Relaxed structures: Fm-3m Al(100) on Cmcm InBr(111)

16 cells of Al(100) on 3 of InBr(111), with [010] along [11-2]; the film is strained by −0.1% and −4.3% in the plane and +2.7% along its normal. The learned potential PET-MAD placed the film on the substrate, for up to three pairs of terminations. DFT then relaxed up to 6 Å on each side of the interface, with the rest of the substrate held and the rest of the film rigid, and the same atoms of each slab alone.

The interface (Al96Br48In48), relaxed in r2SCAN+rVV10:
192
Lattice="4.8081 6.3134 0 -14.3667 6.3134 0 0 0 50.4" pbc="T T F"
In -7.287 5.521 7.533
In -0.895 5.521 7.533
In -8.87 11.835 7.533
Br -10.353 5.033 7.722
Br -3.961 5.033 7.722
Br 2.43 5.033 7.722
Br -0.767 2.621 8.317
Br -8.742 8.935 8.317
Br -2.35 8.935 8.317
In -4.029 2.214 8.463
In -12.004 8.527 8.463
In -5.613 8.527 8.463
In -10.44 6.339 10.529
In -4.048 6.339 10.529
In 2.343 6.339 10.529
Br -7.271 5.81 10.634
Br -0.88 5.81 10.634
Br -8.855 12.123 10.634
Br -4.09 3.433 11.32
Br 2.302 3.433 11.32
Br -5.673 9.746 11.32
In -0.879 2.876 11.442
In -8.854 9.19 11.442
In -2.463 9.19 11.442
In -13.704 7.157 13.705
In -7.313 7.157 13.705
In -0.921 7.157 13.705
Br -10.509 6.583 13.855
Br -4.117 6.583 13.855
Br 2.275 6.583 13.855
Br -7.313 4.269 14.46
Br -0.921 4.269 14.46
Br -8.896 10.583 14.46
In -4.117 3.695 14.611
In 2.275 3.695 14.611
In -5.701 10.008 14.611
In -2.505 1.653 16.796
In -10.48 7.966 16.796
In -4.088 7.966 16.796
Br 0.691 1.078 16.947
Br -7.284 7.392 16.947
Br -0.893 7.392 16.947
Br -10.48 5.078 17.552
Br -4.088 5.078 17.552
Br 2.303 5.078 17.552
In -7.284 4.504 17.702
In -0.893 4.504 17.702
In -8.868 10.817 17.702
In 0.72 2.462 19.888
In -7.255 8.775 19.888
In -0.864 8.775 19.888
Br -2.476 1.887 20.038
Br -10.451 8.2 20.038
Br -4.06 8.2 20.038
Br -7.255 5.887 20.643
Br -0.864 5.887 20.643
Br -8.839 12.2 20.643
In -10.451 5.313 20.794
In -4.06 5.313 20.794
In 2.332 5.313 20.794
In -2.447 3.27 22.98
In -10.422 9.584 22.98
In -4.031 9.584 22.98
Br -5.643 2.696 23.13
Br 0.749 2.696 23.13
Br -7.227 9.009 23.13
Br -10.422 6.696 23.735
Br -4.031 6.696 23.735
Br 2.361 6.696 23.735
In -13.618 6.121 23.885
In -7.227 6.121 23.885
In -0.835 6.121 23.885
Br -2.461 3.474 26.141
In -5.838 4.064 26.142
In 0.646 4.095 26.109
In -7.332 10.409 26.111
Br -10.425 9.802 26.181
Br -4.05 9.727 26.254
Br 0.722 1.186 26.807
In 2.413 6.915 26.805
Br -7.257 7.486 26.837
Br -0.847 7.45 26.777
In -3.994 6.801 26.854
In -10.406 6.86 26.913
Br -6.083 4.224 29.21
Br 0.365 4.471 29.242
Br -7.655 10.746 29.185
In 3.287 5.193 29.475
Br -2.799 2.057 29.601
In -3.19 5.038 29.7
Br -10.854 8.543 29.726
In -0.941 7.563 29.847
In -7.666 7.977 29.788
Br -4.709 8.013 29.838
In 0.516 1.43 29.935
In -9.127 5.124 30.123
Al -4.991 7.294 32.468
Al -10.712 9.239 32.485
Al -1.724 2.163 32.606
Al -7.428 4.119 32.611
Al -4.734 4.548 32.601
Al -2.018 4.93 32.607
Al 0.666 5.364 32.582
Al 3.38 5.688 32.55
Al -13.089 6.111 32.616
Al -7.697 6.872 32.581
Al -8.018 9.66 32.619
Al 0.949 2.607 32.691
Al -10.415 6.479 32.657
Al -2.294 7.689 32.652
Al 0.392 8.104 32.672
Al -5.333 10.069 32.662
Al -9.206 8.091 34.644
Al -6.502 8.459 34.642
Al -0.228 0.974 34.659
Al -5.931 2.968 34.694
Al -3.223 3.354 34.666
Al -0.531 3.757 34.701
Al 2.178 4.141 34.656
Al -8.911 5.315 34.689
Al -6.216 5.717 34.669
Al -3.534 6.115 34.654
Al -0.81 6.502 34.683
Al 1.894 6.892 34.668
Al -11.889 7.688 34.669
Al -3.823 8.861 34.66
Al -9.508 10.838 34.659
Al -6.818 11.235 34.7
Al -1.725 2.165 36.746
Al 0.971 2.554 36.749
Al -4.722 4.537 36.749
Al -2.029 4.935 36.744
Al 3.378 5.71 36.746
Al -13.106 6.109 36.748
Al -7.717 6.905 36.739
Al -5.016 7.293 36.741
Al -2.318 7.691 36.741
Al -10.695 9.261 36.737
Al -8.002 9.659 36.749
Al -5.31 10.046 36.746
Al -7.419 4.14 36.752
Al 0.682 5.316 36.751
Al -10.412 6.502 36.756
Al 0.389 8.078 36.75
Al -0.234 0.98 38.825
Al -5.922 2.953 38.825
Al -3.224 3.347 38.825
Al -0.527 3.742 38.825
Al 2.17 4.136 38.825
Al -8.912 5.32 38.825
Al -6.215 5.715 38.825
Al -3.518 6.109 38.825
Al -0.82 6.504 38.825
Al 1.877 6.899 38.825
Al -11.903 7.688 38.825
Al -9.206 8.082 38.825
Al -6.508 8.477 38.825
Al -3.811 8.872 38.825
Al -9.499 10.845 38.825
Al -6.802 11.239 38.825
Al -1.731 2.162 40.879
Al 0.967 2.557 40.879
Al -7.419 4.135 40.879
Al -4.722 4.53 40.879
Al -2.024 4.925 40.879
Al 0.673 5.319 40.879
Al 3.371 5.714 40.879
Al -13.107 6.108 40.879
Al -10.409 6.503 40.879
Al -7.712 6.897 40.879
Al -5.015 7.292 40.879
Al -2.317 7.687 40.879
Al 0.38 8.081 40.879
Al -10.703 9.265 40.879
Al -8.005 9.659 40.879
Al -5.308 10.054 40.879
Al -0.234 0.978 42.945
Al -5.922 2.951 42.945
Al -3.225 3.346 42.945
Al -0.528 3.74 42.945
Al 2.17 4.135 42.945
Al -8.913 5.319 42.945
Al -6.216 5.713 42.945
Al -3.518 6.108 42.945
Al -0.821 6.502 42.945
Al 1.876 6.897 42.945
Al -11.904 7.686 42.945
Al -9.206 8.081 42.945
Al -6.509 8.475 42.945
Al -3.812 8.87 42.945
Al -9.5 10.843 42.945
Al -6.802 11.237 42.945

The strained slab of Fm-3m Al(100) alone (Al96), relaxed in r2SCAN+rVV10:
96
Lattice="4.8081 6.3134 0 -14.3667 6.3134 0 0 0 24" pbc="T T F"
Al -1.726 2.158 6.832
Al 0.971 2.553 6.832
Al -7.414 4.131 6.832
Al -4.717 4.526 6.832
Al -2.02 4.92 6.832
Al 0.678 5.315 6.832
Al 3.375 5.71 6.832
Al -13.102 6.104 6.832
Al -10.405 6.499 6.832
Al -7.708 6.894 6.832
Al -5.01 7.288 6.832
Al -2.313 7.683 6.832
Al 0.385 8.077 6.832
Al -10.698 9.261 6.832
Al -8.001 9.656 6.832
Al -5.304 10.05 6.832
Al -0.231 0.975 8.884
Al -5.919 2.947 8.884
Al -3.221 3.342 8.884
Al -0.524 3.737 8.884
Al 2.173 4.131 8.884
Al -8.909 5.315 8.884
Al -6.212 5.71 8.884
Al -3.515 6.104 8.884
Al -0.817 6.499 8.884
Al 1.88 6.893 8.884
Al -11.9 7.683 8.884
Al -9.203 8.077 8.884
Al -6.505 8.472 8.884
Al -3.808 8.866 8.884
Al -9.496 10.839 8.884
Al -6.799 11.234 8.884
Al -1.726 2.158 10.95
Al 0.972 2.553 10.95
Al -7.414 4.131 10.95
Al -4.716 4.526 10.95
Al -2.019 4.92 10.95
Al 0.678 5.315 10.95
Al 3.376 5.71 10.95
Al -13.102 6.104 10.95
Al -10.404 6.499 10.95
Al -7.707 6.893 10.95
Al -5.01 7.288 10.95
Al -2.312 7.683 10.95
Al 0.385 8.077 10.95
Al -10.698 9.261 10.95
Al -8 9.655 10.95
Al -5.303 10.05 10.95
Al -0.23 0.975 13.023
Al -5.918 2.948 13.023
Al -3.22 3.342 13.023
Al -0.523 3.737 13.023
Al 2.174 4.131 13.023
Al -8.909 5.315 13.023
Al -6.211 5.71 13.023
Al -3.514 6.104 13.023
Al -0.817 6.499 13.023
Al 1.881 6.894 13.023
Al -11.899 7.683 13.023
Al -9.202 8.077 13.023
Al -6.505 8.472 13.023
Al -3.807 8.867 13.023
Al -9.495 10.839 13.023
Al -6.798 11.234 13.023
Al -1.727 2.157 15.077
Al 0.97 2.552 15.077
Al -7.415 4.13 15.077
Al -4.718 4.525 15.077
Al -2.02 4.919 15.077
Al 0.677 5.314 15.077
Al 3.374 5.709 15.077
Al -13.103 6.103 15.077
Al -10.406 6.498 15.077
Al -7.708 6.892 15.077
Al -5.011 7.287 15.077
Al -2.314 7.681 15.077
Al 0.384 8.076 15.077
Al -10.699 9.26 15.077
Al -8.002 9.654 15.077
Al -5.304 10.049 15.077
Al -0.231 0.973 17.143
Al -5.919 2.946 17.143
Al -3.221 3.341 17.143
Al -0.524 3.735 17.143
Al 2.173 4.13 17.143
Al -8.909 5.314 17.143
Al -6.212 5.708 17.143
Al -3.515 6.103 17.143
Al -0.817 6.497 17.143
Al 1.88 6.892 17.143
Al -11.9 7.681 17.143
Al -9.203 8.076 17.143
Al -6.505 8.47 17.143
Al -3.808 8.865 17.143
Al -9.496 10.838 17.143
Al -6.799 11.232 17.143
